Relaxed structures from a DFT study of C on Ge's site next to Sn on Ge's site in Ge (Fd-3m); at the measured lattice

They can include metastable forms, forms that only their symmetry keeps from distorting, and reference structures, such as a clean host or a free molecule. Many lattices were held, and may come from another functional. Learned potentials proposed many of the starting structures, and made any amorphous part.

A supercell with the defect (1 C, 214 Ge and 1 Sn atoms), relaxed in r2SCAN:
216
Lattice="-16.9712 0.0001 0 -0.0001 16.9732 0 0 0 -16.9735" pbc="T T T"
Ge -16.267 0.708 -16.264
Ge -10.601 0.713 -16.263
Ge -4.948 0.707 -16.265
Ge -2.124 3.545 -16.263
Ge -13.466 3.566 -16.264
Ge -7.756 3.559 -16.265
Ge -16.347 6.442 -16.276
Ge -10.607 6.367 -16.265
Ge -13.445 9.196 -16.268
Ge -7.769 9.191 -16.263
Ge -4.873 11.94 -16.276
Ge -10.606 12.019 -16.264
Ge -13.447 14.84 -16.265
Ge -7.748 14.821 -16.263
Ge -2.12 14.842 -16.268
Ge -4.903 6.412 -16.248
C -2.205 9.11 -16.183
Ge -16.254 12.033 -16.194
Ge -0.933 7.947 -15.02
Ge -3.368 10.382 -15.02
Ge -12.035 2.136 -14.856
Ge -6.363 2.122 -14.852
Ge -0.711 2.127 -14.855
Ge -14.903 5.005 -14.859
Ge -9.192 4.952 -14.852
Ge -12.025 7.784 -14.856
Ge -9.188 10.605 -14.855
Ge -12.021 13.435 -14.852
Ge -6.309 13.383 -14.86
Ge -14.852 16.266 -14.852
Ge -9.178 16.252 -14.856
Ge -3.531 16.261 -14.856
Ge -3.546 4.947 -14.841
Ge -6.368 7.769 -14.841
Ge -14.831 10.614 -14.827
Ge -0.701 13.455 -14.827
Ge -2.139 6.412 -13.484
Ge -16.347 9.203 -13.514
Ge -4.903 9.177 -13.484
Ge -2.112 11.94 -13.514
Ge -13.439 0.709 -13.44
Ge -7.777 0.702 -13.439
Ge -2.123 0.707 -13.439
Ge -16.272 3.548 -13.444
Ge -10.613 3.537 -13.439
Ge -4.957 3.528 -13.43
Ge -13.45 6.372 -13.444
Ge -7.786 6.358 -13.43
Ge -10.607 9.192 -13.439
Ge -13.422 12.021 -13.419
Ge -7.767 12.014 -13.444
Ge -10.605 14.848 -13.44
Ge -4.943 14.837 -13.445
Ge -16.266 14.866 -13.419
Ge -0.712 4.989 -12.061
Ge -14.904 7.787 -12.078
Ge -6.326 10.604 -12.061
Ge -3.528 13.383 -12.078
Ge -14.854 2.131 -12.03
Ge -9.194 2.121 -12.026
Ge -3.535 2.122 -12.024
Ge -6.367 4.948 -12.02
Ge -12.029 4.958 -12.03
Ge -9.193 7.78 -12.024
Ge -3.546 7.769 -12.019
Ge -12.011 10.606 -12.015
Ge -0.702 10.613 -12.025
Ge -14.847 13.44 -12.019
Ge -9.184 13.433 -12.03
Ge -12.02 16.268 -12.027
Ge -6.357 16.258 -12.03
Ge -0.709 16.276 -12.015
Ge -16.267 0.715 -10.606
Ge -10.608 0.706 -10.609
Ge -4.948 0.702 -10.61
Ge -13.438 3.538 -10.611
Ge -7.782 3.533 -10.605
Ge -2.123 3.559 -10.631
Ge -16.272 6.372 -10.62
Ge -10.613 6.367 -10.61
Ge -4.957 6.358 -10.601
Ge -13.466 9.191 -10.639
Ge -7.756 9.193 -10.631
Ge -2.124 9.191 -10.618
Ge -16.264 12.023 -10.606
Ge -10.599 12.019 -10.606
Ge -4.943 12.014 -10.62
Ge -7.777 14.849 -10.611
Ge -2.124 14.821 -10.639
Ge -13.434 14.853 -10.606
Ge -12.021 2.124 -9.196
Ge -6.361 2.121 -9.193
Ge -0.712 2.136 -9.209
Ge -14.854 4.957 -9.203
Ge -9.194 4.954 -9.193
Ge -3.535 4.952 -9.194
Ge -12.035 7.784 -9.209
Ge -6.363 7.78 -9.194
Ge -0.711 7.782 -9.199
Ge -14.851 10.607 -9.198
Ge -9.178 10.604 -9.209
Ge -3.533 10.605 -9.199
Ge -12.018 13.437 -9.195
Ge -6.357 13.433 -9.203
Ge -0.709 13.436 -9.198
Ge -14.85 16.27 -9.195
Ge -9.19 16.266 -9.196
Ge -3.531 16.252 -9.209
Ge -13.436 0.707 -7.779
Ge -7.778 0.706 -7.779
Ge -2.125 0.713 -7.786
Ge -16.267 3.533 -7.788
Ge -10.608 3.536 -7.779
Ge -4.948 3.537 -7.774
Ge -13.439 6.367 -7.782
Ge -7.777 6.367 -7.774
Ge -2.123 6.367 -7.779
Ge -16.268 9.192 -7.781
Ge -10.601 9.191 -7.785
Ge -4.948 9.192 -7.779
Ge -13.436 12.019 -7.78
Ge -7.781 12.019 -7.788
Ge -2.124 12.019 -7.781
Ge -4.948 14.849 -7.782
Ge -16.268 14.851 -7.78
Ge -10.607 14.851 -7.779
Ge -14.85 2.123 -6.369
Ge -9.19 2.124 -6.365
Ge -3.532 2.136 -6.351
Ge -0.709 4.943 -6.375
Ge -12.019 4.954 -6.367
Ge -6.357 4.958 -6.357
Ge -14.852 7.78 -6.366
Ge -9.178 7.784 -6.351
Ge -3.531 7.784 -6.361
Ge -12.021 10.605 -6.365
Ge -6.372 10.606 -6.375
Ge -0.709 10.606 -6.366
Ge -14.852 13.435 -6.364
Ge -9.192 13.437 -6.369
Ge -3.535 13.435 -6.366
Ge -12.02 16.267 -6.366
Ge -6.361 16.268 -6.367
Ge -0.711 16.266 -6.365
Ge -10.607 0.707 -4.95
Ge -13.434 3.534 -4.952
Ge -16.266 6.346 -4.965
Ge -4.969 12.021 -4.965
Ge -7.781 14.853 -4.952
Ge -16.268 0.708 -4.95
Ge -4.948 0.71 -4.948
Ge -7.777 3.538 -4.948
Ge -2.124 3.566 -4.92
Ge -10.605 6.367 -4.948
Ge -4.943 6.372 -4.936
Ge -13.447 9.192 -4.939
Ge -7.748 9.191 -4.92
Ge -2.12 9.196 -4.941
Ge -16.271 12.016 -4.945
Ge -10.607 12.018 -4.95
Ge -2.123 14.84 -4.94
Ge -13.437 14.85 -4.949
Ge -0.701 7.755 -3.554
Ge -3.56 10.615 -3.554
Ge -12.017 2.123 -3.536
Ge -6.357 2.131 -3.532
Ge -0.708 2.126 -3.535
Ge -14.847 4.947 -3.539
Ge -9.183 4.958 -3.532
Ge -3.528 5.005 -3.482
Ge -12.021 7.78 -3.534
Ge -6.309 7.787 -3.482
Ge -14.867 10.605 -3.519
Ge -9.188 10.607 -3.535
Ge -12.023 13.435 -3.534
Ge -6.368 13.44 -3.539
Ge -0.711 13.42 -3.519
Ge -14.852 16.265 -3.534
Ge -9.192 16.27 -3.536
Ge -3.535 16.267 -3.534
Ge -13.436 0.708 -2.118
Ge -7.781 0.716 -2.119
Ge -2.124 0.709 -2.119
Ge -16.263 3.534 -2.122
Ge -10.599 3.533 -2.119
Ge -4.943 3.548 -2.114
Ge -13.421 6.346 -2.12
Ge -7.767 6.372 -2.114
Ge -16.254 9.121 -2.131
Ge -10.606 9.192 -2.118
Ge -13.441 12.016 -2.115
Ge -7.781 12.023 -2.122
Ge -2.194 12.033 -2.131
Ge -16.271 14.846 -2.115
Ge -10.607 14.851 -2.118
Ge -4.969 14.866 -2.12
Ge -2.112 6.442 -2.039
Ge -4.873 9.204 -2.039
Ge -14.851 2.126 -0.706
Ge -9.178 2.136 -0.703
Ge -3.533 2.127 -0.704
Ge -12.011 4.943 -0.705
Ge -6.326 4.989 -0.702
Ge -0.702 4.953 -0.712
Ge -14.831 7.754 -0.713
Ge -9.187 7.782 -0.704
Ge -12.02 10.606 -0.705
Ge -6.362 10.613 -0.712
Ge -14.867 13.42 -0.704
Ge -9.189 13.436 -0.706
Ge -3.561 13.455 -0.714
Ge -12.022 16.266 -0.704
Ge -6.372 16.277 -0.705
Ge -0.709 16.267 -0.706
Ge -3.368 7.947 -0.481
Sn -0.896 10.419 -0.519
